Relaxed structures from a DFT study of these cases:
- a full inhibitor layer of butanethiol (bound by BuSH + OH* → C4H9S* + H2O) on hydroxylated monoclinic ZrO2(-111), with 4.5 bridging OH per nm²
- an inhibitor layer of butanethiol (bound by BuSH + OH* → C4H9S* + H2O) on hydroxylated monoclinic ZrO2(-111), with 4.5 bridging OH per nm²

They can include metastable forms and reference structures, such as a clean host or a free molecule. Learned potentials proposed many of the starting structures, and made any amorphous part.

A slab (H12O78Zr36), relaxed in r2SCAN+rVV10 with the first 45 atoms held:
126
Lattice="11.9703 0 0 -4.9808 11.1149 0 0 0 30" pbc="T T F"
H 0.136 2.003 6.001
H 6.455 5.707 6.001
H 0.808 9.414 6
H 7.439 2.711 6.131
H 1.79 6.416 6.131
H -3.862 10.115 6.135
O -0.314 2.757 6.399
O 6.005 6.461 6.4
O 0.357 10.167 6.4
O 7.946 3.331 6.665
O 2.297 7.037 6.664
O -3.355 10.739 6.665
O 10.665 0.424 7.316
O 5.014 4.129 7.315
O -0.636 7.834 7.316
O 4.149 0.677 7.63
O 8.146 0.699 7.563
Zr 9.684 2.355 7.648
O -1.501 4.382 7.631
O 2.496 4.404 7.561
Zr 4.033 6.059 7.648
O -3.155 8.109 7.562
O 4.819 8.087 7.63
Zr -1.617 9.764 7.648
Zr 3.741 2.632 8.046
Zr -1.91 6.337 8.046
Zr 4.411 10.042 8.046
Zr 6.226 0.108 8.101
Zr 0.575 3.813 8.1
Zr 6.894 7.518 8.101
O 1.751 2.014 8.175
O 8.07 5.719 8.178
O 2.42 9.424 8.178
Zr 0.501 0.4 8.405
Zr 6.821 4.106 8.405
Zr 1.17 7.811 8.405
O 5.89 2.14 8.743
O 0.24 5.845 8.743
O 6.559 9.55 8.743
O -0.659 2.231 9.026
O 5.661 5.936 9.027
O 0.01 9.641 9.027
O 8.57 3.07 9.241
O 2.919 6.775 9.241
O -2.731 10.48 9.241
O 3.797 3.013 9.988
O -1.853 6.718 9.988
O 4.467 10.423 9.989
O 6.686 0.196 10.318
O 1.035 3.901 10.318
O 7.355 7.606 10.318
O 0.242 0.315 10.546
O 6.561 4.02 10.546
O 0.911 7.725 10.546
Zr 5.562 2.031 10.844
Zr -0.089 5.736 10.844
Zr 6.231 9.441 10.844
O 4.246 0.464 11.01
O -1.404 4.169 11.011
O 4.916 7.874 11.011
Zr -0.283 2.34 11.171
Zr 6.036 6.045 11.171
Zr 0.386 9.75 11.171
Zr 8.619 3.557 11.262
Zr 2.969 7.262 11.263
Zr -2.681 10.967 11.262
O 9.742 1.726 11.42
O 4.092 5.431 11.42
O -1.559 9.136 11.42
Zr 8.425 0.16 11.585
Zr 2.774 3.864 11.585
Zr -2.876 7.569 11.585
O 1.776 1.876 11.885
O 8.096 5.58 11.885
O 2.446 9.285 11.885
O 7.302 1.995 12.112
O 1.652 5.7 12.112
O -3.998 9.405 12.112
O 4.539 2.881 12.44
O -1.111 6.585 12.44
O 5.209 10.291 12.441
O -0.226 2.837 13.197
O 6.094 6.542 13.197
O 0.444 10.246 13.197
O 8.998 3.662 13.395
O 3.347 7.366 13.395
O -2.303 11.072 13.395
O 8.096 0.05 13.69
O 2.446 3.754 13.69
O -3.205 7.459 13.69
Zr 1.528 1.781 14.024
Zr 7.848 5.486 14.024
Zr 2.197 9.191 14.024
O 0.27 0.178 14.252
Zr 7.766 2.086 14.327
O 6.59 3.883 14.252
Zr 2.116 5.791 14.328
O 0.939 7.588 14.253
Zr -3.534 9.496 14.327
Zr 4.602 3.261 14.378
Zr -1.049 6.966 14.378
Zr 5.272 10.671 14.379
O 9.84 1.516 14.797
Zr -1.349 3.541 14.788
O 4.19 5.221 14.796
Zr 4.97 7.246 14.789
O -1.461 8.925 14.796
Zr -0.681 10.951 14.789
O 5.845 1.494 14.868
O 0.194 5.199 14.869
O 6.515 8.904 14.869
O 3.326 1.764 15.116
O -2.325 5.469 15.117
O 3.996 9.173 15.116
O 0.394 2.563 15.764
O 6.714 6.268 15.764
O 1.063 9.973 15.764
O 8.651 3.141 16.03
O 3 6.846 16.03
O -2.648 10.551 16.029
H 0.903 3.186 16.293
H 7.223 6.891 16.292
H 1.572 10.596 16.292
H 1.882 0.188 16.431
H 8.198 3.892 16.43
H 2.548 7.597 16.429
